Relaxed structures: MnPd11

In MnPd11, one Pd atom in 33 (site 2 of 5) was replaced by Ni, Cu or Ag. All runs used one cell of 36 atoms, in which the atoms and the lattice relaxed.

MnPd11 (Immm), spin-polarized, not the ground state, relaxed in r2SCAN:
{"group": "Immm", "cell": {"a": 3.906, "b": 7.828, "c": 11.722}, "sites": [["Mn", "2a", 0, 0, 0], ["Pd", "2d", 0, 0.5, 0], ["Pd", "4h", 0, 0.2555, 0.5], ["Pd", "4i", 0, 0, 0.3363], ["Pd", "4j", 0, 0.5, 0.3346], ["Pd", "8l", 0, 0.2476, 0.1662]]}

Ni substituting for Pd (site 2 of 5) in MnPd11 (Immm), 1 in 33, spin-polarized, not the ground state, relaxed in r2SCAN:
{"group": "Imm2", "cell": {"a": 11.664, "b": 11.717, "c": 7.811}, "sites": [["Mn", "2a", 0, 0, 0], ["Mn", "4d", 0, 0.3326, 0.0004], ["Ni", "2b", 0, 0.5, 0.2491], ["Pd", "2a", 0, 0, 0.5003], ["Pd", "2b", 0, 0.5, 0.7544], ["Pd", "4c", 0.1599, 0.5, 0.0048], ["Pd", "4c", 0.1614, 0.5, 0.496], ["Pd", "4c", 0.167, 0, 0.7517], ["Pd", "4c", 0.1678, 0, 0.2485], ["Pd", "4d", 0, 0.1654, 0.2449], ["Pd", "4d", 0, 0.1667, 0.7548], ["Pd", "4d", 0, 0.3341, 0.4978], ["Pd", "8e", 0.1626, 0.3351, 0.2472], ["Pd", "8e", 0.1648, 0.1665, 0.5002], ["Pd", "8e", 0.1659, 0.3335, 0.7524], ["Pd", "8e", 0.1661, 0.1663, 0.9998]]}

Ni substituting for Pd (site 2 of 5) in MnPd11 (Immm), 1 in 33, spin-polarized, not the ground state, relaxed in PBEsol:
{"group": "Imm2", "cell": {"a": 11.552, "b": 11.586, "c": 7.732}, "sites": [["Mn", "2a", 0, 0, 0.9999], ["Mn", "4d", 0, 0.3333, 0.0014], ["Ni", "2b", 0, 0.5, 0.2476], ["Pd", "2a", 0, 0, 0.5002], ["Pd", "2b", 0, 0.5, 0.7545], ["Pd", "4c", 0.1601, 0.5, 0.0046], ["Pd", "4c", 0.162, 0.5, 0.4963], ["Pd", "4c", 0.1665, 0, 0.7521], ["Pd", "4c", 0.1677, 0, 0.2479], ["Pd", "4d", 0, 0.1653, 0.2444], ["Pd", "4d", 0, 0.1669, 0.7554], ["Pd", "4d", 0, 0.3341, 0.4975], ["Pd", "8e", 0.1626, 0.3348, 0.2468], ["Pd", "8e", 0.1652, 0.1664, 0.5002], ["Pd", "8e", 0.1655, 0.3335, 0.7529], ["Pd", "8e", 0.166, 0.1663, 0.9998]]}

Cu substituting for Pd (site 2 of 5) in MnPd11 (Immm), 1 in 33, spin-polarized, not the ground state, relaxed in r2SCAN:
{"group": "Imm2", "cell": {"a": 11.692, "b": 11.704, "c": 7.808}, "sites": [["Cu", "2b", 0, 0.5, 0.2523], ["Mn", "2a", 0, 0, 0.9999], ["Mn", "4d", 0, 0.3334, 0.0007], ["Pd", "2a", 0, 0, 0.5], ["Pd", "2b", 0, 0.5, 0.7541], ["Pd", "4c", 0.161, 0.5, 0.0047], ["Pd", "4c", 0.1634, 0.5, 0.4973], ["Pd", "4c", 0.1663, 0, 0.7515], ["Pd", "4c", 0.1667, 0, 0.2484], ["Pd", "4d", 0, 0.1663, 0.2446], ["Pd", "4d", 0, 0.1672, 0.7546], ["Pd", "4d", 0, 0.3353, 0.4965], ["Pd", "8e", 0.1643, 0.1668, 0.4999], ["Pd", "8e", 0.1644, 0.3346, 0.2472], ["Pd", "8e", 0.1658, 0.1666, 0.9997], ["Pd", "8e", 0.1658, 0.3341, 0.7524]]}

Cu substituting for Pd (site 2 of 5) in MnPd11 (Immm), 1 in 33, spin-polarized, not the ground state, relaxed in PBEsol:
{"group": "Imm2", "cell": {"a": 11.56, "b": 11.585, "c": 7.736}, "sites": [["Cu", "2b", 0, 0.5, 0.2506], ["Mn", "2a", 0, 0, 0.9999], ["Mn", "4d", 0, 0.3333, 0.0008], ["Pd", "2a", 0, 0, 0.5], ["Pd", "2b", 0, 0.5, 0.7545], ["Pd", "4c", 0.1611, 0.5, 0.0046], ["Pd", "4c", 0.1637, 0.5, 0.497], ["Pd", "4c", 0.1657, 0, 0.752], ["Pd", "4c", 0.1666, 0, 0.248], ["Pd", "4d", 0, 0.166, 0.2444], ["Pd", "4d", 0, 0.1674, 0.755], ["Pd", "4d", 0, 0.335, 0.4969], ["Pd", "8e", 0.1639, 0.3345, 0.2468], ["Pd", "8e", 0.165, 0.1668, 0.5], ["Pd", "8e", 0.1653, 0.3342, 0.7529], ["Pd", "8e", 0.1657, 0.1665, 0.9997]]}

Ag substituting for Pd (site 2 of 5) in MnPd11 (Immm), 1 in 33, spin-polarized, not the ground state, relaxed in r2SCAN:
{"group": "Imm2", "cell": {"a": 11.727, "b": 11.747, "c": 7.834}, "sites": [["Ag", "2b", 0, 0.5, 0.2511], ["Mn", "2a", 0, 0, 0.9999], ["Mn", "4c", 0.1685, 0.5, 0.5033], ["Pd", "2a", 0, 0, 0.5003], ["Pd", "2b", 0, 0.5, 0.7444], ["Pd", "4c", 0.1662, 0, 0.2451], ["Pd", "4c", 0.1667, 0.5, 0.9993], ["Pd", "4c", 0.1677, 0, 0.7556], ["Pd", "4d", 0, 0.1647, 0.7521], ["Pd", "4d", 0, 0.1663, 0.2479], ["Pd", "4d", 0, 0.3341, 0.5002], ["Pd", "4d", 0, 0.3341, 0.998], ["Pd", "8e", 0.166, 0.334, 0.7474], ["Pd", "8e", 0.1667, 0.1654, 0.0002], ["Pd", "8e", 0.1667, 0.1636, 0.5002], ["Pd", "8e", 0.1675, 0.3324, 0.2525]]}

Ag substituting for Pd (site 2 of 5) in MnPd11 (Immm), 1 in 33, spin-polarized, not the ground state, relaxed in PBEsol:
{"group": "Imm2", "cell": {"a": 11.605, "b": 11.624, "c": 7.754}, "sites": [["Ag", "2b", 0, 0.5, 0.2525], ["Mn", "2a", 0, 0, 0.9998], ["Mn", "4c", 0.1686, 0.5, 0.5031], ["Pd", "2a", 0, 0, 0.5003], ["Pd", "2b", 0, 0.5, 0.7438], ["Pd", "4c", 0.1665, 0, 0.2447], ["Pd", "4c", 0.1666, 0.5, 0.9993], ["Pd", "4c", 0.1675, 0, 0.7557], ["Pd", "4d", 0, 0.1645, 0.7526], ["Pd", "4d", 0, 0.1655, 0.2474], ["Pd", "4d", 0, 0.3339, 0.9986], ["Pd", "4d", 0, 0.3339, 0.5001], ["Pd", "8e", 0.1659, 0.3345, 0.7471], ["Pd", "8e", 0.1667, 0.1653, 0.0001], ["Pd", "8e", 0.1669, 0.1642, 0.5001], ["Pd", "8e", 0.1673, 0.333, 0.2529]]}
